Relaxed structures from a DFT study of Zr(NMe2)4 adsorbed on bare rutile SnO2(110)

They can include metastable forms and reference structures, such as a clean host or a free molecule. Learned potentials proposed many of the starting structures, and made any amorphous part.

A slab (C8H24N4O96Sn48Zr), relaxed in r2SCAN+rVV10 with the first 72 atoms held:
181
Lattice="11.7086 0 0 4.0184 10.9974 0 0 0 37" pbc="T T F"
O 7.163 0.916 5
O 9.784 2.749 5
O 12.405 4.582 5
O 3.318 6.415 5
O 5.939 8.248 5
O 8.56 10.081 5
Sn 5.852 0 6.164
Sn 8.473 1.833 6.164
Sn 11.095 3.666 6.164
Sn 13.716 5.498 6.164
Sn 4.628 7.331 6.164
Sn 7.25 9.164 6.164
O 9.682 0.104 6.285
O 4.644 1.728 6.286
O 12.303 1.937 6.285
O 7.265 3.561 6.286
O 3.216 3.77 6.285
O 9.886 5.394 6.286
O 5.837 5.603 6.285
O 12.507 7.226 6.286
O 8.458 7.436 6.285
O 3.42 9.059 6.286
O 11.079 9.269 6.285
O 6.041 10.892 6.286
Sn 11.706 0 6.57
Sn 2.619 1.833 6.57
Sn 5.24 3.666 6.57
Sn 7.861 5.498 6.57
Sn 10.482 7.331 6.57
Sn 13.104 9.164 6.57
O 7.163 0.916 7.616
O 9.784 2.749 7.616
O 12.405 4.582 7.616
O 3.318 6.415 7.616
O 5.939 8.248 7.616
O 8.56 10.08 7.616
O 11.706 0 8.556
O 2.619 1.833 8.556
O 5.24 3.666 8.556
O 7.861 5.499 8.556
O 10.482 7.332 8.556
O 13.103 9.165 8.556
Sn 7.163 0.916 9.634
Sn 9.784 2.749 9.634
Sn 12.405 4.582 9.634
Sn 3.317 6.415 9.634
Sn 5.939 8.248 9.634
Sn 8.56 10.081 9.634
O 9.226 0.756 9.745
O 5.099 1.077 9.744
O 11.848 2.589 9.745
O 7.72 2.91 9.744
O 2.76 4.421 9.745
O 10.341 4.743 9.744
O 5.381 6.254 9.745
O 12.962 6.576 9.744
O 8.002 8.087 9.745
O 3.875 8.409 9.744
O 10.623 9.92 9.745
O 6.496 10.242 9.744
Sn 1.308 0.916 9.898
Sn 3.929 2.749 9.898
Sn 6.551 4.582 9.898
Sn 9.172 6.415 9.898
Sn 11.793 8.248 9.898
Sn 14.414 10.081 9.898
O 11.706 0 11.166
O 2.619 1.833 11.166
O 5.24 3.666 11.166
O 7.861 5.498 11.166
O 10.482 7.331 11.166
O 13.104 9.164 11.166
O 12.389 4.553 11.725
O 3.322 6.423 11.724
O 5.925 8.243 11.719
O 8.597 10.088 11.721
O 7.212 0.909 11.776
O 9.774 2.701 11.775
Sn 5.888 0.016 13.045
Sn 11.068 3.638 13.045
Sn 2.005 5.486 12.967
Sn 4.629 7.323 13.016
Sn 7.263 9.163 12.952
O 4.695 1.677 13.129
O 9.915 5.327 13.129
O 12.543 7.162 13.098
O 8.423 7.488 13.145
O 6.089 10.835 13.095
Sn 0.021 0.003 13.189
Sn 2.64 1.825 13.234
Sn 8.476 1.832 13.15
O 12.282 1.986 13.167
O 7.3 3.511 13.168
O 3.179 3.821 13.15
O 5.798 5.657 13.157
Sn 10.481 7.308 13.233
O 3.458 9.004 13.17
Sn 13.092 9.143 13.189
O 11.04 9.305 13.17
O 9.662 0.131 13.252
Sn 5.245 3.661 13.251
Sn 7.864 5.492 13.25
O 12.397 4.629 14.311
O 5.954 8.262 14.33
O 8.513 10.103 14.305
O 3.301 6.409 14.353
O 7.144 0.918 14.468
O 9.795 2.764 14.471
O 13.097 9.017 15.206
O 4.15 10.958 15.207
O 2.692 1.779 15.256
O 5.227 3.665 15.273
O 7.865 5.512 15.273
O 10.501 7.238 15.254
Sn 12.4 4.61 16.281
Sn 5.97 8.223 16.317
Sn 14.446 10.027 16.319
Sn 8.535 10.095 16.277
O 11.907 2.639 16.382
Sn 3.327 6.393 16.355
O 10.553 9.888 16.37
O 9.245 0.72 16.524
O 3.919 8.381 16.542
Sn 1.335 0.944 16.637
Sn 7.167 0.864 16.575
Sn 9.844 2.712 16.585
O 2.696 4.458 16.604
O 5.349 6.312 16.605
O 7.992 8.156 16.59
Sn 11.745 8.233 16.631
O 5.091 0.988 16.668
Sn 3.932 2.738 16.718
O 7.78 2.841 16.658
Sn 6.565 4.557 16.678
O 10.427 4.71 16.689
Sn 9.18 6.402 16.719
O 13.001 6.556 16.658
O 6.495 10.183 16.666
O 11.467 0.106 17.777
O 13.063 9.4 17.775
O 2.588 1.818 17.896
O 5.212 3.709 17.878
O 7.815 5.554 17.878
O 10.494 7.363 17.896
H 3.203 7.338 18.717
N 7.355 0.499 18.754
N 10.123 2.414 18.784
H 11.904 3.602 18.922
H 10.94 9.381 18.924
H 9.522 10.441 18.899
Zr 9.713 0.015 19.036
H 12.207 1.866 18.983
H 8.43 3.724 18.964
H 5.187 8.958 18.965
H 7.065 2.591 19.069
C 10.568 10.352 19.231
C 11.503 2.638 19.267
H 5.695 1.606 19.49
C 6.789 1.646 19.506
C 9.34 3.467 19.484
H 9.922 4.394 19.527
H 13.453 7.741 19.638
C 14.535 7.857 19.662
N 14.944 9.208 19.709
C 4.644 9.328 19.878
H 4.957 10.364 20.017
H 10.526 10.379 20.323
H 11.497 2.702 20.359
H 7.13 1.607 20.546
H 9.101 3.162 20.505
H 3.254 7.254 20.475
H 5.023 8.719 20.709
H 12.524 9.441 20.822
N 9.49 0.304 21.072
C 12.85 10.128 21.612
H 10.422 2.053 21.772
C 9.888 1.182 22.142
H 11.955 10.4 22.188
H 13.524 9.553 22.264
H 9.017 1.541 22.711
H 10.543 0.66 22.856

A slab (C8H24N4O96Sn48Zr), relaxed in r2SCAN+rVV10 with the first 72 atoms held:
181
Lattice="11.7086 0 0 4.0184 10.9974 0 0 0 37" pbc="T T F"
O 7.163 0.916 5
O 9.784 2.749 5
O 12.405 4.582 5
O 3.318 6.415 5
O 5.939 8.248 5
O 8.56 10.081 5
Sn 5.852 0 6.164
Sn 8.473 1.833 6.164
Sn 11.095 3.666 6.164
Sn 13.716 5.498 6.164
Sn 4.628 7.331 6.164
Sn 7.25 9.164 6.164
O 9.682 0.104 6.285
O 4.644 1.728 6.286
O 12.303 1.937 6.285
O 7.265 3.561 6.286
O 3.216 3.77 6.285
O 9.886 5.394 6.286
O 5.837 5.603 6.285
O 12.507 7.226 6.286
O 8.458 7.436 6.285
O 3.42 9.059 6.286
O 11.079 9.269 6.285
O 6.041 10.892 6.286
Sn 11.706 0 6.57
Sn 2.619 1.833 6.57
Sn 5.24 3.666 6.57
Sn 7.861 5.498 6.57
Sn 10.482 7.331 6.57
Sn 13.104 9.164 6.57
O 7.163 0.916 7.616
O 9.784 2.749 7.616
O 12.405 4.582 7.616
O 3.318 6.415 7.616
O 5.939 8.248 7.616
O 8.56 10.08 7.616
O 11.706 0 8.556
O 2.619 1.833 8.556
O 5.24 3.666 8.556
O 7.861 5.499 8.556
O 10.482 7.332 8.556
O 13.103 9.165 8.556
Sn 7.163 0.916 9.634
Sn 9.784 2.749 9.634
Sn 12.405 4.582 9.634
Sn 3.317 6.415 9.634
Sn 5.939 8.248 9.634
Sn 8.56 10.081 9.634
O 9.226 0.756 9.745
O 5.099 1.077 9.744
O 11.848 2.589 9.745
O 7.72 2.91 9.744
O 2.76 4.421 9.745
O 10.341 4.743 9.744
O 5.381 6.254 9.745
O 12.962 6.576 9.744
O 8.002 8.087 9.745
O 3.875 8.409 9.744
O 10.623 9.92 9.745
O 6.496 10.242 9.744
Sn 1.308 0.916 9.898
Sn 3.929 2.749 9.898
Sn 6.551 4.582 9.898
Sn 9.172 6.415 9.898
Sn 11.793 8.248 9.898
Sn 14.414 10.081 9.898
O 11.706 0 11.166
O 2.619 1.833 11.166
O 5.24 3.666 11.166
O 7.861 5.498 11.166
O 10.482 7.331 11.166
O 13.104 9.164 11.166
O 7.2 0.923 11.721
O 3.302 6.385 11.725
O 5.944 8.256 11.725
O 8.546 10.076 11.719
O 9.834 2.742 11.776
O 12.395 4.534 11.775
Sn 8.509 1.849 13.045
Sn 13.69 5.47 13.045
Sn 4.626 7.319 12.967
Sn 7.251 9.156 13.016
Sn 9.884 10.996 12.952
O 4.692 1.671 13.095
O 7.316 3.51 13.129
O 12.537 7.16 13.129
O 3.456 8.995 13.098
O 11.044 9.321 13.145
O 9.643 0.141 13.17
Sn 2.643 1.836 13.189
Sn 5.261 3.658 13.234
Sn 11.097 3.665 13.15
O 3.195 3.819 13.167
O 9.921 5.344 13.168
O 5.801 5.654 13.15
O 8.419 7.49 13.157
Sn 13.103 9.141 13.233
O 6.079 10.837 13.17
Sn 15.714 10.976 13.189
O 12.284 1.964 13.252
Sn 7.867 5.494 13.251
Sn 10.485 7.325 13.25
O 7.116 0.939 14.306
O 3.309 6.462 14.311
O 8.575 10.095 14.329
O 5.923 8.242 14.353
O 9.765 2.75 14.468
O 12.417 4.597 14.471
O 2.753 1.793 15.207
O 4.011 10.85 15.207
O 5.314 3.612 15.255
O 7.849 5.497 15.273
O 10.487 7.345 15.273
O 13.123 9.071 15.255
Sn 1.341 0.863 16.319
Sn 7.138 0.93 16.277
Sn 3.314 6.442 16.281
Sn 8.592 10.056 16.317
O 9.157 0.724 16.37
O 2.821 4.472 16.381
Sn 5.948 8.226 16.356
O 11.867 2.554 16.524
O 6.541 10.214 16.542
Sn 9.789 2.697 16.575
Sn 3.957 2.777 16.636
Sn 12.466 4.546 16.584
O 5.318 6.291 16.603
O 7.971 8.144 16.604
O 10.614 9.989 16.59
Sn 14.367 10.066 16.631
O 5.099 1.018 16.666
O 7.713 2.821 16.669
Sn 6.554 4.571 16.718
O 10.402 4.674 16.659
Sn 9.187 6.39 16.678
O 13.05 6.543 16.689
Sn 11.802 8.234 16.719
O 3.914 8.389 16.658
O 11.666 0.235 17.775
O 2.381 1.939 17.777
O 5.209 3.651 17.896
O 7.834 5.542 17.878
O 10.437 7.386 17.878
O 13.116 9.196 17.896
H 5.825 9.173 18.717
N 9.977 2.331 18.755
N 12.746 4.248 18.783
H 9.544 0.215 18.924
H 8.126 1.275 18.898
H 2.816 5.438 18.919
Zr 12.337 1.849 19.036
H 3.122 3.702 18.981
H 11.051 5.554 18.966
H 7.81 10.794 18.968
H 9.685 4.423 19.07
C 9.171 1.186 19.231
C 2.418 4.473 19.265
H 8.316 3.438 19.49
C 9.409 3.478 19.507
C 11.963 5.299 19.486
H 12.542 6.227 19.528
H 4.367 9.575 19.64
N 1.84 0.045 19.709
C 5.45 9.692 19.663
C 3.248 0.167 19.879
H 3.56 1.203 20.017
H 9.129 1.213 20.322
H 2.413 4.539 20.356
H 9.75 3.44 20.546
H 11.725 4.991 20.506
H 5.878 9.088 20.475
H 7.645 10.556 20.712
H 11.127 0.284 20.82
N 12.119 2.141 21.072
C 11.456 0.969 21.611
H 13.06 3.883 21.773
C 12.525 3.014 22.143
H 10.562 1.243 22.188
H 0.42 0.391 22.262
H 11.658 3.373 22.718
H 1.474 2.487 22.851

A slab (C8H24N4O96Sn48Zr), relaxed in r2SCAN+rVV10 with the first 72 atoms held:
181
Lattice="11.7086 0 0 4.0184 10.9974 0 0 0 37" pbc="T T F"
O 7.163 0.916 5
O 9.784 2.749 5
O 12.405 4.582 5
O 3.318 6.415 5
O 5.939 8.248 5
O 8.56 10.081 5
Sn 5.852 0 6.164
Sn 8.473 1.833 6.164
Sn 11.095 3.666 6.164
Sn 13.716 5.498 6.164
Sn 4.628 7.331 6.164
Sn 7.25 9.164 6.164
O 9.682 0.104 6.285
O 4.644 1.728 6.286
O 12.303 1.937 6.285
O 7.265 3.561 6.286
O 3.216 3.77 6.285
O 9.886 5.394 6.286
O 5.837 5.603 6.285
O 12.507 7.226 6.286
O 8.458 7.436 6.285
O 3.42 9.059 6.286
O 11.079 9.269 6.285
O 6.041 10.892 6.286
Sn 11.706 0 6.57
Sn 2.619 1.833 6.57
Sn 5.24 3.666 6.57
Sn 7.861 5.498 6.57
Sn 10.482 7.331 6.57
Sn 13.104 9.164 6.57
O 7.163 0.916 7.616
O 9.784 2.749 7.616
O 12.405 4.582 7.616
O 3.318 6.415 7.616
O 5.939 8.248 7.616
O 8.56 10.08 7.616
O 11.706 0 8.556
O 2.619 1.833 8.556
O 5.24 3.666 8.556
O 7.861 5.499 8.556
O 10.482 7.332 8.556
O 13.103 9.165 8.556
Sn 7.163 0.916 9.634
Sn 9.784 2.749 9.634
Sn 12.405 4.582 9.634
Sn 3.317 6.415 9.634
Sn 5.939 8.248 9.634
Sn 8.56 10.081 9.634
O 9.226 0.756 9.745
O 5.099 1.077 9.744
O 11.848 2.589 9.745
O 7.72 2.91 9.744
O 2.76 4.421 9.745
O 10.341 4.743 9.744
O 5.381 6.254 9.745
O 12.962 6.576 9.744
O 8.002 8.087 9.745
O 3.875 8.409 9.744
O 10.623 9.92 9.745
O 6.496 10.242 9.744
Sn 1.308 0.916 9.898
Sn 3.929 2.749 9.898
Sn 6.551 4.582 9.898
Sn 9.172 6.415 9.898
Sn 11.793 8.248 9.898
Sn 14.414 10.081 9.898
O 11.706 0 11.166
O 2.619 1.833 11.166
O 5.24 3.666 11.166
O 7.861 5.498 11.166
O 10.482 7.331 11.166
O 13.104 9.164 11.166
O 7.147 0.935 11.716
O 9.811 2.773 11.731
O 5.915 8.211 11.735
O 8.548 10.1 11.717
O 12.455 4.571 11.785
O 3.315 6.364 11.789
Sn 8.49 1.838 12.954
Sn 11.127 3.682 13.048
Sn 7.237 9.148 12.958
Sn 9.869 10.995 12.98
Sn 13.714 5.501 13.136
Sn 4.602 7.308 13.056
O 6.074 10.828 13.137
O 9.646 0.161 13.159
O 4.676 1.682 13.238
Sn 2.598 1.813 13.194
O 12.259 1.976 13.188
O 7.301 3.509 13.18
Sn 5.253 3.674 13.215
O 9.944 5.347 13.154
Sn 7.888 5.5 13.214
O 5.814 5.649 13.227
O 12.543 7.178 13.192
Sn 10.487 7.336 13.247
O 8.422 7.491 13.151
O 3.448 8.992 13.161
Sn 13.102 9.163 13.244
O 11.038 9.33 13.16
Sn 4.011 10.976 13.238
O 3.193 3.799 13.306
O 7.172 0.929 14.311
O 9.745 2.769 14.331
O 5.938 8.28 14.343
O 8.544 10.073 14.317
O 12.408 4.57 14.488
O 3.326 6.412 14.491
O 7.973 5.501 15.247
O 2.552 1.71 15.256
O 5.316 3.674 15.346
O 10.471 7.36 15.285
O 13.1 9.188 15.278
O 4.029 10.916 15.279
Sn 7.198 0.883 16.279
Sn 9.768 2.752 16.303
Sn 5.935 8.272 16.319
Sn 8.579 10.028 16.29
Sn 3.912 2.65 16.361
O 5.121 1.038 16.524
O 11.803 2.561 16.458
O 5.415 6.272 16.509
O 9.21 0.823 16.619
Sn 12.368 4.548 16.558
Sn 6.685 4.661 16.566
Sn 3.337 6.432 16.561
O 7.946 8.116 16.623
O 10.581 9.988 16.646
Sn 1.247 0.87 16.673
O 7.702 2.851 16.712
O 2.815 4.389 16.723
O 10.32 4.669 16.672
Sn 9.21 6.442 16.742
O 12.994 6.498 16.663
Sn 11.81 8.254 16.679
O 3.948 8.388 16.692
Sn 14.411 10.079 16.728
O 6.568 10.235 16.726
O 11.709 0.019 17.941
O 2.672 2.092 17.936
O 7.849 5.5 17.919
O 10.472 7.418 17.908
O 13.063 9.219 17.894
O 5.055 3.587 18.13
H 4.729 0.972 18.789
N 12.441 4.202 18.804
N 3.508 6.155 18.804
H 5.654 5.964 18.925
H 6.473 1.359 18.991
H 12.312 2.044 19.002
H 10.768 2.888 18.996
Zr 2.964 3.899 19.049
H 13.321 7.107 19.003
H 11.781 6.231 19.068
H 5.025 7.609 19.066
C 11.819 2.959 19.31
C 4.834 6.555 19.316
C 5.459 1.512 19.377
N 5.111 2.929 19.432
H 10.64 5.024 19.544
C 11.709 5.261 19.538
C 14.281 7.078 19.49
H 2.96 8.098 19.457
H 7.032 3.761 19.749
C 6.076 3.65 20.27
H 5.427 1.154 20.407
H 11.811 2.998 20.406
H 4.835 6.505 20.412
H 2.675 1.895 20.531
H 5.691 4.628 20.531
H 14.147 6.793 20.536
H 12.061 5.308 20.575
N 2.831 3.944 21.097
H 6.208 3.071 21.183
C 2.747 2.531 21.43
H 3.631 2.188 21.992
H 1.854 2.301 22.026
H 3.049 5.802 22.041
C 2.914 4.75 22.286
H 3.764 4.442 22.916
H 2.009 4.66 22.905

A slab (C8H24N4O96Sn48Zr), relaxed in r2SCAN+rVV10 with the first 72 atoms held:
181
Lattice="11.7086 0 0 4.0184 10.9974 0 0 0 37" pbc="T T F"
O 7.163 0.916 5
O 9.784 2.749 5
O 12.405 4.582 5
O 3.318 6.415 5
O 5.939 8.248 5
O 8.56 10.081 5
Sn 5.852 0 6.164
Sn 8.473 1.833 6.164
Sn 11.095 3.666 6.164
Sn 13.716 5.498 6.164
Sn 4.628 7.331 6.164
Sn 7.25 9.164 6.164
O 9.682 0.104 6.285
O 4.644 1.728 6.286
O 12.303 1.937 6.285
O 7.265 3.561 6.286
O 3.216 3.77 6.285
O 9.886 5.394 6.286
O 5.837 5.603 6.285
O 12.507 7.226 6.286
O 8.458 7.436 6.285
O 3.42 9.059 6.286
O 11.079 9.269 6.285
O 6.041 10.892 6.286
Sn 11.706 0 6.57
Sn 2.619 1.833 6.57
Sn 5.24 3.666 6.57
Sn 7.861 5.498 6.57
Sn 10.482 7.331 6.57
Sn 13.104 9.164 6.57
O 7.163 0.916 7.616
O 9.784 2.749 7.616
O 12.405 4.582 7.616
O 3.318 6.415 7.616
O 5.939 8.248 7.616
O 8.56 10.08 7.616
O 11.706 0 8.556
O 2.619 1.833 8.556
O 5.24 3.666 8.556
O 7.861 5.499 8.556
O 10.482 7.332 8.556
O 13.103 9.165 8.556
Sn 7.163 0.916 9.634
Sn 9.784 2.749 9.634
Sn 12.405 4.582 9.634
Sn 3.317 6.415 9.634
Sn 5.939 8.248 9.634
Sn 8.56 10.081 9.634
O 9.226 0.756 9.745
O 5.099 1.077 9.744
O 11.848 2.589 9.745
O 7.72 2.91 9.744
O 2.76 4.421 9.745
O 10.341 4.743 9.744
O 5.381 6.254 9.745
O 12.962 6.576 9.744
O 8.002 8.087 9.745
O 3.875 8.409 9.744
O 10.623 9.92 9.745
O 6.496 10.242 9.744
Sn 1.308 0.916 9.898
Sn 3.929 2.749 9.898
Sn 6.551 4.582 9.898
Sn 9.172 6.415 9.898
Sn 11.793 8.248 9.898
Sn 14.414 10.081 9.898
O 11.706 0 11.166
O 2.619 1.833 11.166
O 5.24 3.666 11.166
O 7.861 5.498 11.166
O 10.482 7.331 11.166
O 13.104 9.164 11.166
O 7.188 0.931 11.732
O 12.38 4.546 11.725
O 3.326 6.422 11.711
O 5.94 8.267 11.734
O 8.542 10.086 11.727
O 9.794 2.737 11.757
Sn 13.708 5.497 12.941
Sn 5.859 0.002 12.97
Sn 4.635 7.331 12.997
Sn 7.252 9.165 13.03
O 4.689 1.678 13.122
Sn 8.493 1.849 13.065
Sn 11.068 3.647 13.074
O 3.183 3.831 13.13
O 5.795 5.657 13.142
O 12.542 7.17 13.12
O 3.453 8.997 13.134
O 11.039 9.323 13.134
O 9.639 0.147 13.155
Sn 2.639 1.843 13.202
O 12.279 1.979 13.202
O 7.301 3.514 13.166
O 9.918 5.342 13.167
O 8.419 7.494 13.151
Sn 13.095 9.155 13.236
O 6.077 10.846 13.188
Sn 15.711 10.987 13.2
Sn 5.245 3.668 13.256
Sn 7.859 5.501 13.259
Sn 10.481 7.332 13.25
O 7.135 0.917 14.33
O 12.43 4.62 14.299
O 3.305 6.406 14.317
O 8.584 10.089 14.348
O 5.932 8.229 14.363
O 9.776 2.74 14.46
O 2.726 1.858 15.228
O 15.682 10.926 15.218
O 5.224 3.667 15.289
O 7.82 5.53 15.283
O 10.481 7.357 15.274
O 13.086 9.115 15.258
Sn 7.153 0.94 16.304
Sn 12.401 4.61 16.267
Sn 3.309 6.414 16.296
Sn 8.568 10.085 16.349
Sn 1.325 0.912 16.369
O 11.911 2.646 16.364
Sn 5.937 8.231 16.368
O 6.51 10.219 16.446
O 9.173 0.747 16.526
O 10.411 4.723 16.525
O 5.114 1.051 16.639
Sn 9.842 2.717 16.61
O 7.739 2.836 16.645
O 2.709 4.467 16.624
O 5.308 6.285 16.638
O 13.008 6.532 16.625
O 7.965 8.15 16.629
O 3.883 8.365 16.601
O 10.603 10.004 16.626
Sn 14.366 10.055 16.636
Sn 3.91 2.757 16.734
Sn 6.543 4.559 16.725
Sn 9.17 6.409 16.697
Sn 11.775 8.252 16.732
O 11.733 0.106 17.782
O 2.397 1.813 17.86
O 5.203 3.656 17.928
O 7.873 5.468 17.892
O 10.468 7.333 17.901
O 13.119 9.172 17.9
H 5.947 8.773 18.524
H 8.078 10.361 18.549
N 10.291 2.567 18.756
H 11.463 4.344 18.98
H 8.855 1.034 19.058
H 9.708 4.61 19.121
H 8.23 2.682 19.338
C 10.522 3.911 19.336
C 9.101 2.023 19.447
Zr 0.78 1.173 19.459
H 3.419 3.143 19.574
C 5.879 9.181 19.605
C 7.69 10.671 19.582
H 3.991 0.707 19.706
N 6.29 10.522 19.666
H 14.007 10.269 19.758
H 4.832 9.046 19.871
H 2.523 4.563 20.129
H 6.522 8.483 20.156
H 8.243 10.005 20.257
C 2.801 3.527 20.381
H 10.606 3.817 20.421
H 9.313 1.919 20.515
N 1.633 2.702 20.614
C 14.359 10.295 20.789
N 11.481 0.175 20.964
H 14.611 9.263 21.078
H 3.422 3.581 21.287
H 13.515 10.602 21.424
H 12.417 4.24 21.735
C 12.666 3.171 21.812
H 11.741 2.621 21.995
C 4.39 10.976 22.269
H 1.271 0.584 22.385
H 4.674 9.922 22.409
H 1.601 3.056 22.696
H 11.379 0.236 23.076

A slab (C8H24N4O96Sn48Zr), relaxed in r2SCAN+rVV10 with the first 72 atoms held:
181
Lattice="11.7086 0 0 4.0184 10.9974 0 0 0 37" pbc="T T F"
O 7.163 0.916 5
O 9.784 2.749 5
O 12.405 4.582 5
O 3.318 6.415 5
O 5.939 8.248 5
O 8.56 10.081 5
Sn 5.852 0 6.164
Sn 8.473 1.833 6.164
Sn 11.095 3.666 6.164
Sn 13.716 5.498 6.164
Sn 4.628 7.331 6.164
Sn 7.25 9.164 6.164
O 9.682 0.104 6.285
O 4.644 1.728 6.286
O 12.303 1.937 6.285
O 7.265 3.561 6.286
O 3.216 3.77 6.285
O 9.886 5.394 6.286
O 5.837 5.603 6.285
O 12.507 7.226 6.286
O 8.458 7.436 6.285
O 3.42 9.059 6.286
O 11.079 9.269 6.285
O 6.041 10.892 6.286
Sn 11.706 0 6.57
Sn 2.619 1.833 6.57
Sn 5.24 3.666 6.57
Sn 7.861 5.498 6.57
Sn 10.482 7.331 6.57
Sn 13.104 9.164 6.57
O 7.163 0.916 7.616
O 9.784 2.749 7.616
O 12.405 4.582 7.616
O 3.318 6.415 7.616
O 5.939 8.248 7.616
O 8.56 10.08 7.616
O 11.706 0 8.556
O 2.619 1.833 8.556
O 5.24 3.666 8.556
O 7.861 5.499 8.556
O 10.482 7.332 8.556
O 13.103 9.165 8.556
Sn 7.163 0.916 9.634
Sn 9.784 2.749 9.634
Sn 12.405 4.582 9.634
Sn 3.317 6.415 9.634
Sn 5.939 8.248 9.634
Sn 8.56 10.081 9.634
O 9.226 0.756 9.745
O 5.099 1.077 9.744
O 11.848 2.589 9.745
O 7.72 2.91 9.744
O 2.76 4.421 9.745
O 10.341 4.743 9.744
O 5.381 6.254 9.745
O 12.962 6.576 9.744
O 8.002 8.087 9.745
O 3.875 8.409 9.744
O 10.623 9.92 9.745
O 6.496 10.242 9.744
Sn 1.308 0.916 9.898
Sn 3.929 2.749 9.898
Sn 6.551 4.582 9.898
Sn 9.172 6.415 9.898
Sn 11.793 8.248 9.898
Sn 14.414 10.081 9.898
O 11.706 0 11.166
O 2.619 1.833 11.166
O 5.24 3.666 11.166
O 7.861 5.498 11.166
O 10.482 7.331 11.166
O 13.104 9.164 11.166
O 7.204 0.922 11.728
O 3.296 6.38 11.73
O 5.94 8.252 11.719
O 8.555 10.08 11.718
O 9.833 2.739 11.782
O 12.398 4.534 11.783
Sn 5.87 0 12.953
Sn 8.508 1.846 13.048
Sn 4.621 7.314 12.955
Sn 7.254 9.156 12.987
O 4.692 1.669 13.11
O 7.317 3.508 13.143
Sn 11.097 3.663 13.14
Sn 13.691 5.469 13.051
O 12.538 7.158 13.145
O 3.459 8.996 13.116
O 9.646 0.141 13.196
Sn 2.642 1.833 13.192
Sn 5.262 3.656 13.234
O 3.193 3.816 13.191
O 9.923 5.342 13.178
Sn 7.867 5.493 13.246
O 5.799 5.653 13.163
Sn 10.486 7.324 13.247
O 8.419 7.491 13.165
Sn 13.105 9.14 13.236
O 11.045 9.321 13.163
O 6.08 10.835 13.181
Sn 15.716 10.976 13.196
O 12.284 1.963 13.274
O 7.117 0.936 14.32
O 3.312 6.467 14.324
O 5.921 8.254 14.327
O 8.56 10.097 14.325
O 9.774 2.749 14.475
O 12.414 4.588 14.481
O 2.756 1.772 15.228
O 4.027 10.852 15.242
O 5.311 3.605 15.265
O 7.849 5.496 15.275
O 10.489 7.341 15.277
O 13.14 9.066 15.269
Sn 7.136 0.922 16.29
Sn 3.317 6.446 16.294
Sn 5.96 8.205 16.301
Sn 8.594 10.042 16.3
O 9.169 0.724 16.397
Sn 1.365 0.845 16.355
O 2.814 4.468 16.407
O 11.866 2.547 16.61
Sn 9.772 2.706 16.559
Sn 3.961 2.775 16.647
Sn 12.459 4.56 16.57
O 5.327 6.289 16.602
O 7.969 8.131 16.604
O 10.612 9.979 16.598
Sn 14.375 10.063 16.65
O 5.086 0.998 16.709
O 7.707 2.82 16.67
Sn 6.555 4.569 16.718
O 10.401 4.672 16.668
Sn 9.189 6.388 16.674
O 13.049 6.546 16.703
Sn 11.803 8.235 16.723
O 3.951 8.398 16.717
O 6.539 10.18 16.656
O 2.385 1.934 17.82
O 11.701 0.245 17.857
O 5.208 3.655 17.909
O 7.832 5.546 17.881
O 10.434 7.386 17.884
O 13.12 9.195 17.913
N 9.925 2.356 18.759
N 12.725 4.282 18.803
H 9.517 0.236 18.94
H 8.088 1.279 18.865
H 2.754 5.52 18.913
Zr 12.261 1.948 18.984
H 3.119 3.796 18.962
H 10.997 5.541 18.997
H 9.607 4.446 19.065
C 9.126 1.206 19.227
C 2.396 4.542 19.266
H 8.252 3.446 19.48
C 9.344 3.498 19.504
C 11.923 5.319 19.505
H 12.477 6.263 19.524
H 4.637 9.718 19.676
H 6.383 9.389 19.782
N 1.826 0.394 19.964
H 3.908 0.272 20.075
C 5.56 10.003 20.178
H 9.05 1.245 20.317
H 3.244 1.88 20.377
H 2.413 4.613 20.358
C 3.073 0.816 20.539
H 9.677 3.467 20.547
H 11.713 5.02 20.535
H 10.867 0.271 21.003
N 11.944 2.087 21.102
H 5.488 9.769 21.251
H 3.104 0.607 21.618
C 11.234 0.995 21.733
H 1.386 3.753 21.663
C 12.556 2.919 22.105
H 10.372 1.362 22.307
H 0.177 0.452 22.436
H 1.553 2.345 22.727
H 11.797 3.332 22.786

The free adsorbate (C8H24N4Zr), relaxed in r2SCAN+rVV10:
37
C8H24N4Zr
Zr -0.029 0.008 -0.064
C 1.065 -2.36 -1.74
N 1.258 -1.516 -0.581
C 2.374 -1.955 0.227
H 1.944 -2.348 -2.402
H 0.889 -3.41 -1.458
H 0.205 -2.023 -2.325
H 2.24 -2.986 0.588
H 2.494 -1.313 1.104
H 3.318 -1.929 -0.338
C 0.031 2.925 -0.368
N 0.788 1.755 -0.763
C 2.003 2.09 -1.464
H 0.613 3.594 0.284
H -0.302 3.514 -1.235
H -0.87 2.635 0.191
H 2.545 1.182 -1.734
H 2.669 2.716 -0.851
H 1.798 2.651 -2.389
C -2.418 -1.626 -0.559
N -1.887 -0.318 -0.879
C -2.768 0.452 -1.722
H -1.71 -2.194 0.061
H -2.605 -2.229 -1.461
H -3.363 -1.566 0.001
H -3.745 0.622 -1.244
H -2.328 1.426 -1.943
H -2.962 -0.054 -2.68
C -1.214 -0.28 2.86
N -0.137 0.144 1.997
C 0.937 0.765 2.742
H -2.02 -0.735 2.279
H -0.877 -1.02 3.602
H -1.646 0.564 3.421
H 1.725 1.115 2.067
H 0.587 1.636 3.317
H 1.398 0.067 3.458
